Relaxed structures from a DFT study of one Cl2 molecule in fluorosilicate glass (SiOF) with 7% F (modelled as Si36F8O68)

They can include metastable forms, forms that only their symmetry keeps from distorting, and reference structures, such as a clean host or a free molecule. Many lattices were held, and may come from another functional. Learned potentials proposed many of the starting structures, and made any amorphous part.

A cell of the film with one added Cl2 (2 Cl, 8 F, 68 O and 36 Si atoms), relaxed in r2SCAN+rVV10:
114
Lattice="11.8931 -0.1358 -0.2051 -0.1372 11.8298 0.1637 -0.206 0.1629 12.0272" pbc="T T T"
F 10.112 0.351 0.04
O 5.9 3.328 0.009
O 11.071 3.857 0.2
F 3.399 -0.013 0.638
Si 0.613 3.294 0.682
O 7.071 7.98 0.794
O 0.419 1.702 0.86
Cl 10.328 7.514 1.022
Cl 9.781 9.411 1.092
Si 5.598 4.059 1.414
O 6.147 5.579 1.355
O 2.247 7.039 1.362
O 4.003 4.015 1.726
O 1.304 3.958 1.965
Si 6.595 6.999 1.973
Si 3.408 11.448 2.324
O 4.28 10.094 2.439
O 6.406 3.273 2.571
Si 2.722 4.085 2.729
O 5.3 7.658 2.669
F 9.899 2.104 2.8
O 4.27 0.857 2.906
O 1.948 11.213 2.939
O 11.608 0.239 3.049
Si 2.1 6.943 2.969
O 7.782 6.82 3.067
O 0.554 7.054 3.418
Si 4.4 8.778 3.378
O 2.717 5.527 3.461
O -0.046 9.622 3.549
O 2.935 8.156 3.654
O 2.766 2.864 3.789
Si 0.624 11.051 3.831
Si 10.557 1.138 3.864
Si 11.628 8.047 4.036
Si 6.551 3.02 4.148
O 10.063 7.684 4.132
Si 3.87 1.754 4.204
O 7.632 1.881 4.444
Si 8.499 7.42 4.394
O 9.47 0.143 4.55
O 5.147 2.543 4.77
O 7.744 8.788 4.793
O 5.081 9.183 4.787
O 7.006 4.372 4.888
O 6.78 11.186 4.914
O 11.248 2.041 4.992
Si 8.001 0.489 5.136
O 3.336 0.775 5.346
Si 6.512 9.657 5.343
O 0.964 11.245 5.406
F 9.476 4.082 5.693
O 8.359 6.415 5.66
O 0.418 8.294 5.691
Si 8.115 4.854 5.947
Si 2.065 0.291 6.208
O 0.547 4.1 6.517
Si 0.055 2.559 6.591
O 8.008 0.633 6.739
O 1.328 1.589 6.804
F 6.452 9.543 6.92
Si 0.226 8.107 7.264
O 7.671 4.482 7.442
O 2.652 5.419 7.468
O 10.726 8.689 7.49
O 10.959 2.243 7.643
Si 1.047 5.156 7.62
O 0.209 6.527 7.555
O 2.485 11.206 7.554
F 11.282 11.188 7.769
O 5.147 4.695 8.134
O 1.439 8.799 8.075
Si 8.233 0.04 8.215
O 8.879 10.443 8.291
Si 10.413 9.985 8.384
Si 3.824 5.493 8.591
F 9.316 6.756 8.649
Si 2.297 10.059 8.645
Si 6.657 4.566 8.694
O 4.231 7.02 8.858
O 9.103 1.091 9.07
Si 10.406 2.039 9.127
O 0.803 4.531 9.1
O 3.746 9.531 9.077
O 6.702 11.681 9.162
O 6.779 3.255 9.631
O 7.06 5.876 9.571
O 9.991 3.463 9.772
Si 4.216 8.239 9.907
O 10.895 9.781 9.908
O 1.533 10.632 9.947
O 3.245 4.863 9.98
Si 8.454 6.606 9.964
O 11.452 1.306 10.138
Si 1.686 4.817 10.425
O 5.672 8.483 10.49
O 8.206 8.073 10.571
Si 6.349 11.642 10.74
F 4.795 11.402 10.874
O 9.275 5.673 10.988
Si 0.381 10.127 10.953
O 1.235 6.233 11.076
Si 6.902 2.816 11.195
Si 9.616 4.111 11.209
O 3.237 7.93 11.16
O 6.831 1.208 11.299
Si 6.979 8.792 11.356
O 7.131 10.406 11.442
O 1.425 3.639 11.468
Si 11.429 0.705 11.645
O 0.791 8.755 11.677
O 8.316 3.344 11.797
Si 1.827 7.535 11.832
O 0.148 11.258 12.078

A cell of the film with one added Cl2 (2 Cl, 8 F, 68 O and 36 Si atoms), relaxed in r2SCAN+rVV10:
114
Lattice="11.8931 -0.1358 -0.2051 -0.1372 11.8298 0.1637 -0.206 0.1629 12.0272" pbc="T T T"
F 10.124 0.466 -0.018
O 5.918 3.238 0.059
O 11.154 3.693 0.108
Si 0.713 3.186 0.597
O 0.573 1.583 0.746
F 3.084 11.618 0.678
O 7.162 7.971 0.849
O 6.117 5.568 1.26
O 2.349 7.029 1.309
Si 5.591 4.044 1.416
O 4 4.012 1.735
O 1.323 3.861 1.912
Si 6.577 6.953 1.948
Si 3.276 11.352 2.219
O 4.226 10.058 2.394
O 6.391 3.335 2.626
O 5.275 7.631 2.613
O 4.093 0.843 2.703
Si 2.703 4.063 2.717
F 9.858 2.113 2.794
Si 2.078 6.94 2.896
O 1.844 11.057 2.878
O 11.597 0.275 3.004
O 7.71 6.669 3.072
O 0.499 7.119 3.187
Si 4.376 8.746 3.335
O 11.615 9.492 3.293
O 2.618 5.509 3.433
O 2.917 8.117 3.638
Si 10.567 1.175 3.848
O 2.767 2.868 3.805
Si 0.512 11 3.776
Si 11.554 8.004 3.918
O 10.02 7.534 4.026
Si 3.794 1.651 4.085
Si 6.505 2.936 4.172
O 7.625 1.82 4.396
Si 8.469 7.286 4.365
O 9.529 0.178 4.609
O 5.122 2.308 4.705
O 5.088 9.158 4.726
O 7.732 8.659 4.777
O 6.869 11.096 4.817
O 11.306 2.105 4.921
O 6.878 4.233 5.047
Si 8.012 0.443 5.111
O 3.228 0.592 5.136
Si 6.531 9.593 5.285
O 0.851 11.142 5.36
O 0.424 8.18 5.542
F 9.411 3.933 5.627
O 8.359 6.286 5.635
Si 8.092 4.74 5.974
Si 2.009 0.185 6.109
Si 0.123 2.555 6.532
O 0.698 4.066 6.486
O 7.901 0.569 6.715
O 1.34 1.514 6.713
F 6.443 9.525 6.863
Si 0.274 8.052 7.133
O 10.78 8.666 7.327
O 7.776 4.433 7.514
O 2.748 5.48 7.461
O 0.256 6.481 7.477
O 2.45 11.132 7.469
O 11.015 2.262 7.58
Si 1.152 5.146 7.585
Cl 4.527 1.792 7.697
F 11.294 11.152 7.754
O 1.505 8.725 7.943
O 5.259 4.799 8.133
O 8.887 10.377 8.168
Si 10.419 9.911 8.275
Si 8.101 11.8 8.334
Si 3.922 5.574 8.583
Si 2.297 10 8.579
Si 6.734 4.562 8.739
F 9.396 6.807 8.674
O 4.338 7.098 8.852
O 9.162 1.025 8.958
Si 10.437 2.008 9.049
O 0.912 4.516 9.064
O 3.772 9.582 9.066
O 6.774 11.592 9.227
Cl 3.614 1.716 9.456
O 7.187 5.838 9.641
O 6.768 3.238 9.664
O 9.97 3.409 9.716
O 10.856 9.617 9.798
Si 4.277 8.308 9.911
O 1.473 10.508 9.876
O 3.344 4.941 9.971
Si 8.575 6.589 10.007
O 11.492 1.28 10.056
Si 1.786 4.802 10.395
O 8.285 8.032 10.645
O 5.72 8.546 10.553
Si 6.5 11.59 10.822
Si 0.311 10.008 10.878
O 9.454 5.664 10.991
O 1.286 6.189 11.064
O 3.234 7.978 11.104
F 4.97 11.279 11.071
Si 6.942 2.799 11.22
Si 9.681 4.07 11.17
O 6.96 1.188 11.318
O 1.555 3.594 11.416
Si 7.064 8.775 11.405
O 7.333 10.373 11.506
Si 11.439 0.661 11.557
O 0.736 8.668 11.658
O 8.34 3.402 11.788
Si 1.854 7.514 11.79
O 0.001 11.141 11.98

A cell of the film with one added Cl2 (2 Cl, 8 F, 68 O and 36 Si atoms), relaxed in r2SCAN+rVV10:
114
Lattice="11.8931 -0.1358 -0.2051 -0.1372 11.8298 0.1637 -0.206 0.1629 12.0272" pbc="T T T"
F 9.867 0.538 -0.007
O 5.805 3.213 -0.04
O 11.039 3.888 0.136
Si 0.551 3.271 0.64
O 7.44 7.754 0.552
O 0.292 1.683 0.77
F 2.904 11.452 1.061
O 6.189 5.456 1.211
Si 5.52 3.988 1.345
O 2.557 7.118 1.381
O 3.922 4.041 1.658
Si 6.797 6.857 1.728
O 1.227 3.87 1.963
O 5.541 7.704 2.267
O 6.242 3.173 2.541
O 4.373 10.047 2.638
Si 3.267 11.215 2.579
Si 2.656 4.056 2.691
F 9.977 2.132 2.773
O 7.954 6.574 2.836
O 4.038 0.737 3.02
Si 2.347 6.987 2.972
O 11.775 0.358 3.197
O 0.848 7.46 3.26
Si 4.77 8.636 3.313
O 1.917 10.81 3.362
O 2.617 5.475 3.45
O 11.497 9.582 3.728
O 2.752 2.89 3.794
O 3.407 7.906 3.771
Si 10.707 1.328 3.919
O 10.364 7.144 3.955
Si 6.455 2.906 4.107
Si 8.763 7.159 4.116
Si 11.717 8.013 4.072
Si 0.522 11.032 4.15
Si 3.74 1.716 4.281
O 7.579 1.79 4.343
O 8.377 8.711 4.292
O 5.77 8.818 4.56
O 7.248 11.003 4.664
O 9.688 0.413 4.787
O 5.105 2.38 4.803
O 6.892 4.281 4.822
O 11.396 2.379 4.907
Si 7.161 9.446 5.034
Si 8.105 0.482 5.096
O 3.103 0.875 5.471
O 8.345 6.328 5.452
F 9.336 3.956 5.636
O 0.519 8.134 5.739
O 0.775 11.33 5.736
Si 8.012 4.803 5.847
Cl 3.587 9.653 6.105
Si 1.887 0.479 6.446
Si -0.008 2.833 6.611
O 0.425 4.39 6.619
F 7.343 9.165 6.582
O 7.79 0.526 6.683
Cl 4.99 10.876 6.769
O 1.238 1.866 6.925
Si 0.213 8.252 7.314
O 10.688 8.883 7.337
O 7.556 4.53 7.358
O 10.811 2.399 7.571
O 2.59 5.606 7.558
Si 0.991 5.357 7.766
O 0.181 6.742 7.857
O 2.269 11.573 7.934
F 11.292 11.308 8.018
O 1.35 9.064 8.117
Si 8.139 0.091 8.197
O 5.077 4.82 8.161
Si 10.397 10.04 8.422
O 8.89 10.565 8.381
F 9.335 6.691 8.484
Si 3.793 5.66 8.649
Si 6.599 4.611 8.656
Si 2.19 10.256 8.84
O 8.918 1.284 8.934
O 4.239 7.189 8.872
Si 10.27 2.152 9.058
O 0.79 4.629 9.201
O 3.676 9.725 9.17
O 6.651 11.653 9.207
O 7.093 5.886 9.533
O 6.697 3.283 9.576
O 9.906 3.579 9.724
Si 8.492 6.655 9.82
Si 4.169 8.398 9.937
O 10.877 9.562 9.887
O 11.25 1.326 10.074
O 3.235 5.035 10.053
O 8.195 8.182 10.237
O 1.453 10.611 10.23
Si 1.687 4.885 10.523
O 5.61 8.597 10.591
Si 6.429 11.647 10.817
O 9.324 5.833 10.938
Si 6.88 2.855 11.14
O 3.097 8.064 11.086
Si 0.22 10.046 11.098
F 4.891 11.425 11.111
Si 9.58 4.245 11.167
Si 7.067 8.792 11.235
O 6.967 1.246 11.268
O 1.209 6.245 11.268
O 1.432 3.632 11.482
O 7.255 10.395 11.458
Si 11.187 0.733 11.591
O 8.231 3.541 11.735
Si 1.818 7.591 11.925
O 0.667 8.734 11.926
O -0.27 11.207 12.102

A cell of the film (8 F, 68 O and 36 Si atoms), relaxed in r2SCAN+rVV10:
112
Lattice="12.0532 0.0236 -0.2607 0.0233 12.0602 -0.1696 -0.2632 -0.1715 11.6149" pbc="T T T"
O 5.671 3.72 -0.168
Si 4.084 11.293 -0.067
O 10.871 2.601 0.106
O 3.217 7.321 0.061
O 8.94 0.849 0.45
O 11.077 8.502 0.456
O 5.584 11.073 0.524
O 7.087 7.175 0.649
O 3.517 2.572 0.917
Si 4.676 3.702 1.092
O 3.134 0.019 1.166
Si 9.87 1.935 1.204
O 3.989 5.127 1.273
Si 3.352 6.582 1.481
Si 2.939 1.429 1.914
O 8.858 3.003 1.867
Si 10.67 8.421 2.013
Si 6.078 11.247 2.044
O 1.86 6.521 2.073
Si 7.854 7.044 2.066
O 1.387 1.642 2.25
O 8.381 5.529 2.218
O 9.11 8.05 2.157
F 7.443 10.481 2.224
O 10.807 1.273 2.324
O 5.533 3.291 2.419
O 4.304 7.349 2.547
O 6.276 0.741 2.586
O 11.553 7.265 2.728
O 10.98 9.872 2.657
Si 8.886 4.202 2.947
O 4.921 10.604 2.953
Si 0.202 1.333 3.298
O 3.838 1.488 3.286
Si 5.407 1.924 3.288
O 6.824 7.339 3.272
Si 0.929 6.599 3.378
O 10.398 4.363 3.465
Si 5.31 7.33 3.817
O 0.44 11.934 3.783
O 0.8 5.088 3.933
Si 11.5 10.733 3.92
O 7.96 3.853 4.229
O 2.711 9.82 4.236
Si 11.756 4.097 4.275
Si 4.306 10.066 4.328
O 0.173 2.536 4.386
O 1.611 7.485 4.545
O 5.028 8.664 4.689
O 10.225 11.373 4.673
O 6.025 2.16 4.763
O 5.058 6.08 4.828
O 8.588 1.397 4.978
Si 7.531 2.61 5.149
Si 1.684 8.971 5.174
O 0.258 9.719 5.162
F 7.435 10.047 5.53
O 4.574 11.15 5.482
Si 9.591 0.435 5.804
O 11.556 4.455 5.841
F 11.354 7.044 6.06
F 10.744 1.325 6.421
Si 4.785 5.887 6.413
F 7.536 3.028 6.671
O 3.679 4.702 6.65
O 2.181 8.884 6.706
Si 11.881 5.73 6.773
O 8.844 11.783 6.853
Si 7.654 10.705 6.958
O 4.188 7.224 7.078
Si 4.751 11.185 7.08
O 6.148 5.522 7.184
O 1.412 5.898 7.286
O 6.312 11.49 7.391
Si 3.404 8.487 7.683
O 3.777 0.29 7.821
Si 2.522 4.826 7.771
O 4.409 9.756 7.755
O 8.041 9.526 7.987
O 1.729 3.461 8.104
O 8.516 5.538 8.235
O 11.154 5.551 8.181
Si 6.947 5.318 8.567
F 3.235 5.31 9.107
Si 9.857 5.519 9.126
O 11.708 2.44 9.248
O 6.662 3.85 9.172
O 2.906 8.142 9.178
Si 3.597 0.969 9.272
O 4.509 2.304 9.327
Si 1.227 2.719 9.455
O 2.051 1.346 9.561
Si 8.427 9.744 9.553
O 9.261 1.572 9.652
O 6.552 6.401 9.693
O 9.997 9.427 9.798
O 8.064 11.28 9.858
O 9.855 4.166 9.988
Si 10.373 2.651 10.129
Si 5.852 2.808 10.083
O 9.929 6.788 10.126
F 0.132 8.05 10.165
O 4.045 -0.102 10.373
O 6.753 1.506 10.413
Si 8.164 0.737 10.522
Si 10.718 8.153 10.488
O 7.613 8.73 10.485
F 1.543 3.685 10.676
Si 3.479 8.294 10.681
O 5.087 8.261 10.685
Si 6.529 7.579 10.785
O 3.054 9.744 11.253

A cell of the film with one added Cl2 (2 Cl, 8 F, 68 O and 36 Si atoms), relaxed in r2SCAN+rVV10:
114
Lattice="12.0532 0.0236 -0.2607 0.0233 12.0602 -0.1696 -0.2632 -0.1715 11.6149" pbc="T T T"
O 5.768 3.587 -0.127
Si 4.1 11.353 -0.057
O 10.844 2.589 0.05
O 3.205 7.404 0.122
O 8.955 0.796 0.423
O 11.026 8.577 0.442
O 5.601 11.122 0.531
O 7.054 7.242 0.706
O 3.505 2.671 0.97
Si 4.743 3.721 1.1
O 3.178 0.098 1.183
Si 9.864 1.912 1.16
O 4.161 5.204 1.165
Si 3.425 6.593 1.493
O 8.841 2.97 1.823
Si 2.952 1.496 1.944
Si 10.692 8.415 2.009
O 1.961 6.402 2.124
Si 7.858 7.04 2.092
Si 6.085 11.28 2.055
O 8.329 5.499 2.166
O 9.147 8 2.196
F 7.455 10.52 2.234
O 10.817 1.266 2.277
O 1.392 1.67 2.265
O 5.549 3.333 2.466
O 6.269 0.771 2.616
O 11.633 7.262 2.646
O 4.352 7.355 2.583
O 10.993 9.855 2.682
Si 8.88 4.185 2.885
O 4.932 10.613 2.954
Si 0.19 1.34 3.289
O 3.841 1.545 3.323
Si 5.418 1.961 3.328
O 10.409 4.38 3.348
O 6.868 7.331 3.333
Si 0.975 6.577 3.379
O 0.435 11.941 3.772
Si 5.348 7.343 3.861
Si 11.51 10.735 3.931
O 0.79 5.094 3.989
O 8.007 3.84 4.204
Si 11.708 4.101 4.249
O 2.731 9.822 4.244
Si 4.324 10.079 4.334
O 0.121 2.536 4.381
O 1.624 7.496 4.54
O 5.058 8.688 4.713
O 10.237 11.37 4.688
O 6.055 2.186 4.798
O 5.086 6.104 4.883
O 8.614 1.398 5.006
Si 7.573 2.625 5.158
Si 1.701 8.976 5.18
O 0.282 9.74 5.183
F 7.416 10.115 5.476
O 4.576 11.175 5.483
Si 9.611 0.427 5.83
O 11.415 4.455 5.804
F 11.24 7.048 5.976
F 10.77 1.299 6.457
Si 4.76 5.905 6.457
O 3.606 4.758 6.631
F 7.607 3.087 6.667
Si 11.762 5.744 6.712
O 2.182 8.893 6.719
Si 7.641 10.711 6.929
O 8.854 11.766 6.868
O 4.192 7.257 7.119
Si 4.75 11.215 7.08
O 1.298 5.914 7.198
O 6.076 5.474 7.27
O 6.315 11.511 7.388
Si 2.423 4.877 7.721
Si 3.403 8.521 7.714
O 3.778 0.324 7.814
O 4.402 9.794 7.766
O 7.996 9.486 7.913
O 1.668 3.494 8.061
O 11.056 5.595 8.133
O 8.433 5.67 8.332
Si 6.889 5.303 8.648
Cl 0.462 10.868 8.796
F 3.086 5.397 9.068
Si 9.813 5.49 9.143
O 11.715 2.402 9.206
O 6.751 3.799 9.213
O 2.9 8.196 9.211
Si 3.625 1.012 9.264
O 4.572 2.32 9.305
Si 1.214 2.759 9.43
Si 8.43 9.625 9.474
O 2.105 1.44 9.57
O 9.302 1.44 9.602
O 9.985 9.224 9.654
O 9.783 4.056 9.85
O 6.381 6.3 9.811
O 8.123 11.156 9.863
Si 10.362 2.574 10.062
Si 5.927 2.736 10.087
F 0.157 7.944 10.228
O 6.794 1.397 10.345
O 9.993 6.636 10.27
O 4.055 -0.061 10.371
O 7.615 8.601 10.392
Si 8.203 0.626 10.487
Si 10.724 8.061 10.499
F 1.474 3.753 10.641
O 5.076 8.323 10.717
Si 3.467 8.356 10.717
Cl 0.098 11.375 10.677
Si 6.474 7.554 10.815
O 3.051 9.812 11.278

A cell of the film with one added Cl2 (2 Cl, 8 F, 68 O and 36 Si atoms), relaxed in r2SCAN+rVV10:
114
Lattice="12.0532 0.0236 -0.2607 0.0233 12.0602 -0.1696 -0.2632 -0.1715 11.6149" pbc="T T T"
O 5.708 3.714 -0.14
Si 4.163 11.33 -0.096
O 10.893 2.605 0.125
O 3.101 7.435 0.092
O 8.955 0.86 0.448
O 11.086 8.455 0.465
O 7.147 7.069 0.611
O 5.624 11.046 0.562
O 3.476 2.629 0.887
O 3.183 0.056 1.111
Si 4.645 3.751 1.065
O 3.981 5.196 1.144
Si 9.875 1.947 1.213
Si 3.294 6.611 1.458
Si 2.9 1.455 1.852
O 8.864 3.025 1.86
Si 10.652 8.406 2.017
O 1.812 6.461 2.057
Si 7.853 7.017 2.068
O 9.088 8.05 2.144
Si 6.052 11.312 2.089
O 1.332 1.599 2.156
O 8.403 5.528 2.335
O 10.781 1.281 2.357
O 5.43 3.377 2.446
F 7.434 10.608 2.365
O 4.239 7.35 2.55
O 6.174 0.832 2.559
O 10.944 9.872 2.634
O 11.523 7.253 2.75
Si 8.875 4.16 3.008
O 4.878 10.672 2.98
O 6.774 7.367 3.212
Si 0.204 1.302 3.274
O 3.732 1.541 3.262
Si 5.294 1.992 3.287
Si 0.899 6.564 3.372
O 10.368 4.266 3.589
O 0.451 11.894 3.74
Si 5.276 7.348 3.793
O 0.761 5.056 3.923
Si 11.491 10.714 3.901
O 7.909 3.757 4.242
O 2.678 9.813 4.239
Si 11.778 4.034 4.316
Si 4.267 10.086 4.337
O 0.24 2.49 4.378
O 1.622 7.445 4.518
O 5.008 8.686 4.665
O 10.243 11.395 4.663
O 5.874 2.197 4.78
O 5.062 6.1 4.815
O 8.346 1.217 4.9
Si 7.418 2.522 5.141
O 0.219 9.645 5.111
Si 1.662 8.93 5.156
O 4.516 11.157 5.509
F 7.424 9.934 5.566
Si 9.472 0.413 5.743
O 11.661 4.385 5.891
F 11.419 6.977 6.039
F 10.467 1.509 6.304
Si 4.825 5.903 6.404
F 7.496 2.899 6.673
O 3.74 4.703 6.662
O 2.158 8.82 6.688
O 8.825 11.72 6.826
Si 7.644 10.639 6.97
O 6.206 5.533 7.144
Si -0.097 5.666 7.052
O 4.234 7.24 7.08
Si 4.73 11.192 7.101
Cl 0.878 11.923 7.153
O 1.482 5.879 7.322
O 6.305 11.432 7.388
Si 3.388 8.47 7.676
Si 2.598 4.808 7.797
O 4.335 9.781 7.781
O 3.834 0.353 7.851
O 8.034 9.49 8.034
O 1.812 3.438 8.136
O 8.584 5.519 8.187
O 11.222 5.545 8.199
Cl 11.822 10.9 8.162
Si 7.01 5.356 8.528
F 3.322 5.295 9.128
Si 9.903 5.499 9.11
O 6.721 3.921 9.202
O 2.907 8.102 9.17
Si 3.693 1.033 9.306
O 4.585 2.379 9.302
O 11.786 2.417 9.287
Si 1.296 2.742 9.51
O 9.335 1.548 9.65
O 6.634 6.488 9.607
Si 8.415 9.748 9.593
O 2.169 1.408 9.703
O 9.988 9.418 9.836
O 8.079 11.296 9.854
O 9.903 4.146 9.971
Si 10.431 2.636 10.139
Si 5.916 2.86 10.09
O 9.93 6.773 10.111
F 0.126 8.052 10.158
O 4.214 -0.026 10.388
O 6.821 1.557 10.387
Si 8.207 0.752 10.513
Si 10.719 8.129 10.498
O 7.584 8.781 10.562
F 1.544 3.783 10.684
O 5.069 8.167 10.747
Si 3.47 8.31 10.67
Si 6.548 7.564 10.793
O 3.116 9.814 11.139

A cell of the film with one added Cl2 (2 Cl, 8 F, 68 O and 36 Si atoms), relaxed in r2SCAN+rVV10:
114
Lattice="12.0532 0.0236 -0.2607 0.0233 12.0602 -0.1696 -0.2632 -0.1715 11.6149" pbc="T T T"
O 5.703 3.712 -0.137
Si 4.076 11.327 -0.054
O 10.888 2.593 0.076
O 3.107 7.345 0.069
O 8.95 0.858 0.444
O 11.017 8.268 0.508
O 5.601 11.146 0.491
Cl 0.072 11.012 0.611
O 7.15 7.135 0.656
O 3.528 2.591 0.937
Si 4.683 3.726 1.103
O 3.172 0.04 1.225
Si 9.883 1.952 1.187
O 3.99 5.156 1.225
Si 3.307 6.586 1.474
O 8.86 3.029 1.822
Si 2.949 1.458 1.945
Si 6.087 11.3 2.018
O 1.833 6.47 2.107
Si 7.858 7.033 2.105
Si 10.666 8.341 2.072
F 7.466 10.555 2.189
O 1.393 1.673 2.261
O 8.404 5.532 2.28
O 9.096 8.055 2.277
O 10.802 1.341 2.35
O 5.518 3.348 2.454
O 4.264 7.362 2.532
O 6.258 0.791 2.587
O 11.054 9.83 2.603
O 11.549 7.225 2.841
Si 8.929 4.185 2.946
O 4.947 10.613 2.921
Si 0.207 1.349 3.305
O 3.833 1.537 3.325
Si 5.403 1.971 3.313
O 6.782 7.328 3.263
O 10.461 4.33 3.408
Si 0.951 6.586 3.443
Si 5.271 7.337 3.801
O 0.434 11.935 3.76
Si 11.518 10.715 3.883
O 0.844 5.091 4.044
O 8.044 3.802 4.246
O 2.725 9.883 4.238
Si 11.772 4.08 4.299
Si 4.327 10.095 4.302
O 0.211 2.525 4.423
O 1.672 7.518 4.55
O 10.205 11.324 4.589
O 5.01 8.676 4.669
O 6.038 2.191 4.783
O 5.018 6.098 4.823
O 8.561 1.324 5.01
O 0.272 9.722 5.148
Si 7.56 2.582 5.17
Si 1.717 9.008 5.174
O 4.647 11.166 5.456
F 7.506 9.922 5.555
Si 9.612 0.364 5.773
O 11.481 4.44 5.851
F 11.246 7.032 6.019
F 10.787 1.251 6.351
Si 4.756 5.913 6.409
O 3.63 4.749 6.634
F 7.578 3.013 6.688
Si 11.812 5.742 6.746
O 2.206 8.946 6.711
O 8.942 11.672 6.843
Si 7.73 10.621 6.962
O 4.176 7.251 7.088
Si 4.838 11.188 7.053
O 6.109 5.519 7.18
O 1.344 5.964 7.217
O 6.405 11.453 7.356
Si 2.454 4.904 7.726
Si 3.423 8.533 7.692
O 4.458 9.778 7.746
O 3.902 0.319 7.792
O 1.657 3.541 8.036
O 8.083 9.47 8.031
O 8.488 5.506 8.188
O 11.129 5.562 8.176
Si 6.923 5.316 8.554
F 3.134 5.389 9.079
Si 9.816 5.495 9.097
Si 3.605 0.986 9.224
O 11.691 2.471 9.188
O 6.639 3.854 9.173
O 2.921 8.211 9.191
O 2.036 1.363 9.337
O 4.489 2.329 9.367
Si 1.209 2.739 9.362
O 9.265 1.549 9.633
Si 8.419 9.726 9.602
O 6.56 6.41 9.682
O 9.972 9.392 9.904
O 8.065 11.271 9.864
O 9.822 4.145 9.962
Si 10.37 2.639 10.101
Si 5.854 2.809 10.1
O 9.85 6.762 10.092
F 0.092 7.992 10.214
O 3.946 -0.079 10.366
O 6.756 1.5 10.398
Si 8.169 0.73 10.518
Si 10.676 8.078 10.531
O 7.55 8.752 10.522
F 1.587 3.618 10.627
Cl 0.468 11.71 10.575
Si 3.455 8.301 10.716
Si 6.522 7.551 10.813
O 5.054 8.178 10.778
O 3.078 9.755 11.309

A cell of the film with one added Cl2 (2 Cl, 8 F, 68 O and 36 Si atoms), relaxed in r2SCAN+rVV10:
114
Lattice="12.0532 0.0236 -0.2607 0.0233 12.0602 -0.1696 -0.2632 -0.1715 11.6149" pbc="T T T"
O 5.656 3.86 -0.111
Si 4.138 11.356 -0.104
O 3.344 7.382 -0.002
O 10.868 2.811 0.22
O 11.09 8.404 0.416
O 8.973 0.98 0.45
O 7.149 7.224 0.612
O 5.604 11.112 0.567
O 3.507 2.586 0.856
O 3.129 0.049 1.103
Si 4.586 3.784 1.09
Si 9.846 2.076 1.249
O 3.787 5.15 1.27
Si 3.324 6.675 1.427
Si 2.873 1.458 1.837
O 8.808 3.129 1.887
O 1.807 6.838 1.935
Si 10.649 8.477 1.959
O 1.303 1.636 2.117
Si 7.835 7.117 2.085
O 9.094 8.119 2.134
Si 5.984 11.373 2.106
O 10.745 1.394 2.386
O 8.278 5.601 2.446
F 7.347 10.648 2.433
O 5.389 3.421 2.464
O 4.301 7.359 2.514
O 10.975 9.963 2.517
O 6.138 0.885 2.591
O 11.493 7.349 2.749
O 4.761 10.764 2.955
Si 8.846 4.231 3.065
Si 0.902 6.696 3.247
O 6.789 7.549 3.231
Si 0.184 1.405 3.262
O 3.685 1.568 3.259
Si 5.241 2.043 3.308
O 0.811 5.113 3.542
O 10.365 4.417 3.568
O 0.406 11.998 3.744
Si 5.287 7.437 3.787
Si 11.45 10.793 3.826
Si 11.854 4.219 4.141
O 0.27 2.649 4.304
O 8.003 3.65 4.326
O 2.59 9.876 4.27
Si 4.175 10.167 4.318
O 1.552 7.476 4.513
O 10.168 11.44 4.548
O 4.923 8.774 4.609
O 5.81 2.27 4.801
O 5.114 6.189 4.815
O 8.127 1.031 4.998
O 0.14 9.731 5.074
Si 7.372 2.448 5.191
Si 1.559 8.97 5.152
Si 8.88 11.776 5.408
O 7.936 10.462 5.507
O 4.483 11.219 5.497
O 11.916 4.777 5.65
F 11.514 7.287 6.228
Si 4.816 6.005 6.395
O 3.733 4.793 6.634
F 6.571 8.569 6.595
Cl 10.699 2.314 6.683
F 7.458 2.843 6.72
O 1.985 8.84 6.7
Si 7.293 9.943 6.9
Si 0.014 5.883 7.033
O 4.136 7.331 7.004
F 9.228 -0.019 7.104
Cl 0.075 0.935 7.104
Si 4.681 11.195 7.096
O 6.169 5.659 7.192
O 6.272 11.099 7.407
O 1.563 6.06 7.451
Si 3.246 8.499 7.651
O 3.943 0.454 7.84
Si 2.65 4.92 7.828
O 4.073 9.876 7.776
O 8.6 5.525 8.121
O 11.227 5.499 8.067
O 8.34 9.573 8.052
O 1.809 3.583 8.167
Si 7.033 5.464 8.534
Si 9.939 5.62 9.016
F 3.469 5.343 9.125
O 6.685 4.057 9.239
O 2.88 8.096 9.164
Si 3.715 1.1 9.301
O 4.579 2.461 9.356
O 2.166 1.462 9.609
Si 1.366 2.857 9.551
O 6.811 6.63 9.616
Si 8.547 9.939 9.613
O 9.359 1.779 9.708
O -0.199 2.591 9.734
O 9.996 7.004 9.849
O 8.128 11.476 9.808
O 9.963 4.375 10.037
O 10.107 9.664 9.952
Si 5.896 2.991 10.133
Si 10.456 2.854 10.236
F 0.22 8.223 10.156
O 4.176 0.014 10.384
O 6.83 1.706 10.429
Si 10.79 8.284 10.438
Si 8.232 0.917 10.514
Si 3.56 8.349 10.604
O 5.171 8.336 10.578
O 7.683 8.961 10.567
F 1.775 3.85 10.72
Si 6.647 7.734 10.768
O 3.133 9.816 11.132
